Relaxed structures: Pmmn CrSBr(001) on F-43m GaAs(110)

4 cells of CrSBr(001) on 3 of GaAs(110), with [100] along [1-1-2]; the film is strained by +3.1% and −1.9% in the plane and −0.7% along its normal. The learned potential PET-MAD placed the film on the substrate, for up to three pairs of terminations. DFT then relaxed up to 6 Å on each side of the interface, with the rest of the substrate held and the rest of the film rigid, and the same atoms of each slab alone.

The interface (36 As, 24 Br, 24 Cr, 36 Ga and 24 S atoms), relaxed in r2SCAN+rVV10:
144
Lattice="3.9949 5.6497 0 -7.9899 5.6497 0 0 0 60.48" pbc="T T F"
As -0.008 1.229 6.636
As -4.003 6.878 6.636
As -0.008 6.878 6.636
Ga -2.005 2.421 7.305
Ga -6 8.071 7.305
Ga -2.005 8.071 7.305
Ga -0.001 0.015 8.79
Ga -3.996 5.665 8.79
Ga -0.001 5.665 8.79
As -5.995 4.246 8.89
As -2 4.246 8.89
As 1.995 4.246 8.89
As -0.001 1.387 10.856
Ga -1.998 2.811 10.887
As -3.996 7.037 10.856
As -0.001 7.037 10.856
Ga -5.993 8.46 10.887
Ga -1.998 8.46 10.887
Ga 0 0 12.869
As -5.992 4.237 12.869
As -1.998 4.237 12.869
As 1.998 4.237 12.869
Ga -3.995 5.65 12.869
Ga 0 5.65 12.869
As 0 1.412 14.866
Ga -1.998 2.825 14.866
Ga 1.998 2.825 14.866
As -3.995 7.062 14.866
As 0 7.062 14.866
Ga -1.998 8.475 14.866
Ga 0 0 16.864
As -5.992 4.237 16.864
As -1.998 4.237 16.864
As 1.998 4.237 16.864
Ga -3.995 5.65 16.864
Ga 0 5.65 16.864
As 0 1.412 18.861
Ga -1.998 2.825 18.861
Ga 1.998 2.825 18.861
As -3.995 7.062 18.861
As 0 7.062 18.861
Ga -1.998 8.475 18.861
Ga 0 0 20.859
As -5.992 4.237 20.859
As -1.998 4.237 20.859
As 1.998 4.237 20.859
Ga -3.995 5.65 20.859
Ga 0 5.65 20.859
As 0 1.412 22.856
Ga -1.998 2.825 22.856
Ga 1.998 2.825 22.856
As -3.995 7.062 22.856
As 0 7.062 22.856
Ga -1.998 8.475 22.856
Ga -3.995 5.641 24.841
Ga -0.001 5.641 24.84
Ga -3.993 11.284 24.835
As -2 4.215 24.871
As 1.996 4.214 24.872
As -1.997 9.861 24.879
As 0.001 1.42 26.832
As -3.992 7.07 26.847
As -0.001 7.074 26.843
Ga -1.994 2.843 26.926
Ga 1.998 2.84 26.927
Ga -1.997 8.5 26.948
Ga -3.993 5.242 28.434
Ga -0.003 5.241 28.42
Ga -3.997 10.901 28.423
As -1.994 4.036 29.083
As 1.996 4.048 29.073
As -2.003 9.712 29.105
Br 1.038 2.298 32.43
Br -2.969 5.139 32.441
Br 3.043 5.133 32.435
Br -0.952 7.946 32.434
Cr 0.043 0.892 34.241
Cr -3.955 3.713 34.242
Cr 2.038 3.714 34.236
Cr -1.956 6.542 34.243
S -1.956 2.303 34.61
S -5.952 5.127 34.61
S 0.041 5.127 34.609
S -3.954 7.953 34.61
S 1.041 2.304 35.861
S -2.956 5.127 35.863
S 3.036 5.126 35.86
S -0.957 7.952 35.864
Cr -0.958 3.715 36.23
Cr -4.953 6.539 36.23
Cr 1.041 6.539 36.23
Cr -2.956 9.365 36.23
Br -1.956 2.302 38.027
Br -5.951 5.127 38.027
Br 0.041 5.127 38.027
Br -3.954 7.952 38.027
Br 1.04 2.302 40.413
Br -2.955 5.127 40.413
Br 3.037 5.127 40.413
Br -0.958 7.952 40.413
Cr 0.041 0.89 42.178
Cr -3.954 3.715 42.178
Cr 2.038 3.715 42.178
Cr -1.956 6.54 42.178
S -1.956 2.302 42.58
S -5.951 5.127 42.58
S 0.041 5.127 42.58
S -3.954 7.952 42.58
S 1.04 2.302 43.78
S -2.955 5.127 43.78
S 3.037 5.127 43.78
S -0.958 7.952 43.78
Cr -0.958 3.715 44.181
Cr -4.953 6.54 44.181
Cr 1.04 6.54 44.181
Cr -2.955 9.364 44.181
Br -1.956 2.302 45.947
Br -5.951 5.127 45.947
Br 0.041 5.127 45.947
Br -3.954 7.952 45.947
Br 1.04 2.302 48.333
Br -2.955 5.127 48.333
Br 3.037 5.127 48.333
Br -0.958 7.952 48.333
Cr 0.041 0.89 50.098
Cr -3.954 3.715 50.098
Cr 2.038 3.715 50.098
Cr -1.956 6.54 50.098
S -1.956 2.302 50.5
S -5.951 5.127 50.5
S 0.041 5.127 50.5
S -3.954 7.952 50.5
S 1.04 2.302 51.699
S -2.955 5.127 51.699
S 3.037 5.127 51.699
S -0.958 7.952 51.699
Cr -0.958 3.715 52.101
Cr -4.953 6.54 52.101
Cr 1.04 6.54 52.101
Cr -2.955 9.364 52.101
Br -1.956 2.302 53.866
Br -5.951 5.127 53.866
Br 0.041 5.127 53.866
Br -3.954 7.952 53.866

The strained slab of Pmmn CrSBr(001) alone (24 Br, 24 Cr and 24 S atoms), relaxed in r2SCAN+rVV10:
72
Lattice="3.9949 5.6497 0 -7.9899 5.6497 0 0 0 34.56" pbc="T T F"
Br 1.042 2.304 6.551
Br -2.953 5.129 6.551
Br 3.039 5.129 6.551
Br -0.956 7.954 6.551
Cr 0.043 0.892 8.351
Cr -3.952 3.716 8.351
Cr 2.04 3.716 8.351
Cr -1.955 6.541 8.351
S -1.956 2.302 8.717
S -5.951 5.127 8.717
S 0.042 5.127 8.717
S -3.953 7.952 8.717
S 1.041 2.304 9.971
S -2.954 5.129 9.971
S 3.039 5.129 9.971
S -0.956 7.954 9.971
Cr -0.957 3.715 10.335
Cr -4.952 6.539 10.335
Cr 1.04 6.539 10.335
Cr -2.955 9.364 10.335
Br -1.957 2.301 12.127
Br -5.952 5.126 12.127
Br 0.041 5.126 12.127
Br -3.954 7.951 12.127
Br 1.04 2.301 14.513
Br -2.955 5.126 14.513
Br 3.037 5.126 14.513
Br -0.958 7.951 14.513
Cr 0.041 0.889 16.279
Cr -3.954 3.714 16.279
Cr 2.038 3.714 16.279
Cr -1.957 6.539 16.279
S -1.957 2.301 16.68
S -5.952 5.126 16.68
S 0.041 5.126 16.68
S -3.954 7.951 16.68
S 1.04 2.301 17.88
S -2.955 5.126 17.88
S 3.037 5.126 17.88
S -0.958 7.951 17.88
Cr -0.958 3.714 18.282
Cr -4.953 6.539 18.282
Cr 1.04 6.539 18.282
Cr -2.955 9.364 18.282
Br -1.957 2.301 20.047
Br -5.952 5.126 20.047
Br 0.041 5.126 20.047
Br -3.954 7.951 20.047
Br 1.04 2.301 22.433
Br -2.955 5.126 22.433
Br 3.037 5.126 22.433
Br -0.958 7.951 22.433
Cr 0.041 0.889 24.198
Cr -3.954 3.714 24.198
Cr 2.038 3.714 24.198
Cr -1.957 6.539 24.198
S -1.957 2.301 24.6
S -5.952 5.126 24.6
S 0.041 5.126 24.6
S -3.954 7.951 24.6
S 1.04 2.301 25.799
S -2.955 5.126 25.799
S 3.037 5.126 25.799
S -0.958 7.951 25.799
Cr -0.958 3.714 26.201
Cr -4.953 6.539 26.201
Cr 1.04 6.539 26.201
Cr -2.955 9.364 26.201
Br -1.957 2.301 27.966
Br -5.952 5.126 27.966
Br 0.041 5.126 27.966
Br -3.954 7.951 27.966
